Relaxed crystal structures

Ag2SrGeS4 (I222), relaxed in r2SCAN:
{"group": "I222", "cell": {"a": 6.8, "b": 6.93, "c": 7.679}, "sites": [["Ag", "4i", 0, 0, 0.3012], ["Sr", "2b", 0.5, 0, 0], ["Ge", "2d", 0, 0.5, 0], ["S", "8k", 0.189, 0.3127, 0.8354]]}

Ag2SrSiS4 (I-42m), relaxed in r2SCAN:
{"group": "I-42m", "cell": {"a": 6.782, "c": 7.64}, "sites": [["Ag", "4d", 0, 0.5, 0.25], ["Sr", "2a", 0, 0, 0], ["Si", "2b", 0, 0, 0.5], ["S", "8i", 0.1837, 0.1837, 0.3434]]}

Ag2SrSnS4 (I222), relaxed in r2SCAN:
{"group": "I222", "cell": {"a": 6.899, "b": 7.126, "c": 7.822}, "sites": [["Ag", "4i", 0, 0, 0.3084], ["Sr", "2b", 0.5, 0, 0], ["Sn", "2d", 0, 0.5, 0], ["S", "8k", 0.202, 0.306, 0.8227]]}

Ag2BaGeSe4 (I222), relaxed in r2SCAN:
{"group": "I222", "cell": {"a": 7.042, "b": 7.394, "c": 8.338}, "sites": [["Ag", "4i", 0, 0, 0.3178], ["Ba", "2b", 0.5, 0, 0], ["Ge", "2d", 0, 0.5, 0], ["Se", "8k", 0.1929, 0.3118, 0.838]]}

Ag2SrSiSe4 (I222), relaxed in r2SCAN:
{"group": "I222", "cell": {"a": 7.055, "b": 7.206, "c": 7.92}, "sites": [["Ag", "4i", 0, 0, 0.3098], ["Sr", "2b", 0.5, 0, 0], ["Si", "2d", 0, 0.5, 0], ["Se", "8k", 0.1865, 0.3129, 0.8374]]}

SrAu2GeS4 (I222), relaxed in PBE:
{"group": "I222", "cell": {"a": 6.384, "b": 8.488, "c": 7.565}, "sites": [["Au", "4i", 0, 0, 0.303], ["Sr", "2b", 0.5, 0, 0], ["Ge", "2d", 0, 0.5, 0], ["S", "8k", 0.1982, 0.346, 0.8193]]}

Ag2MgGeSe4 (I-42m), relaxed in r2SCAN:
{"group": "I-42m", "cell": {"a": 5.824, "c": 12.214}, "sites": [["Ag", "4d", 0, 0.5, 0.25], ["Mg", "2a", 0, 0, 0], ["Ge", "2b", 0, 0, 0.5], ["Se", "8i", 0.2668, 0.2668, 0.1156]]}

SrCu2SiSe4 (I222), relaxed in PBE:
{"group": "I222", "cell": {"a": 6.524, "b": 7.327, "c": 8.103}, "sites": [["Cu", "4i", 0, 0, 0.3365], ["Sr", "2b", 0.5, 0, 0], ["Si", "2d", 0, 0.5, 0], ["Se", "8k", 0.2045, 0.3191, 0.8342]]}

SrCu2SiSe4 (I222), relaxed in r2SCAN:
{"group": "I222", "cell": {"a": 6.504, "b": 7.232, "c": 8.02}, "sites": [["Cu", "4i", 0, 0, 0.3368], ["Sr", "2b", 0.5, 0, 0], ["Si", "2d", 0, 0.5, 0], ["Se", "8k", 0.2044, 0.3184, 0.8353]]}

CaCu2SiSe4 (I222), relaxed in r2SCAN:
{"group": "I222", "cell": {"a": 6.547, "b": 6.985, "c": 7.744}, "sites": [["Cu", "4i", 0, 0, 0.3286], ["Ca", "2b", 0.5, 0, 0], ["Si", "2d", 0, 0.5, 0], ["Se", "8k", 0.203, 0.3118, 0.8307]]}

BaAu2GeSe4 (I222), relaxed in PBE:
{"group": "I222", "cell": {"a": 6.741, "b": 8.219, "c": 8.446}, "sites": [["Au", "4i", 0, 0, 0.3231], ["Ba", "2b", 0.5, 0, 0], ["Ge", "2d", 0, 0.5, 0], ["Se", "8k", 0.2005, 0.3285, 0.8307]]}

SrCu2GeSe4 (Ama2), relaxed in r2SCAN:
{"group": "Ama2", "cell": {"a": 10.762, "b": 10.817, "c": 6.57}, "sites": [["Sr", "4a", 0, 0, 0], ["Ge", "4b", 0.25, 0.1464, 0.403], ["Cu", "8c", 0.13, 0.2813, 0.9054], ["Se", "8c", 0.0765, 0.2529, 0.259], ["Se", "4b", 0.25, 0.1067, 0.7588], ["Se", "4b", 0.25, 0.9478, 0.2452]]}

Ag2BaSiSe4 (I222), relaxed in r2SCAN:
{"group": "I222", "cell": {"a": 6.992, "b": 7.319, "c": 8.288}, "sites": [["Ag", "4i", 0, 0, 0.3156], ["Ba", "2b", 0.5, 0, 0], ["Si", "2d", 0, 0.5, 0], ["Se", "8k", 0.1869, 0.315, 0.8437]]}
